Relaxed surfaces of Sr2IrAl (R3m)

Miller indices refer to the conventional cell with roughly a = 4.3 Å, c = 24.6 Å. A slab's termination, or an adsorbate's site, needn't be the most stable one. Unless it was free, the lattice is the bulk crystal's, which may come from another functional.

A (0001) slab (2 Al, 2 Ir and 4 Sr atoms), relaxed in r2SCAN+rVV10 with the first 2 atoms held:
8
Lattice="4.2651 0 0 -2.1326 3.6937 0 0 0 27.9939" pbc="T T F"
Sr 0 0 12.007
Sr 0 2.462 15.987
Sr 0 0 7.767
Ir 2.133 1.231 9.8
Al 0 2.462 9.862
Al 2.133 1.231 18.133
Ir 0 0 18.187
Sr 0 2.462 20.226
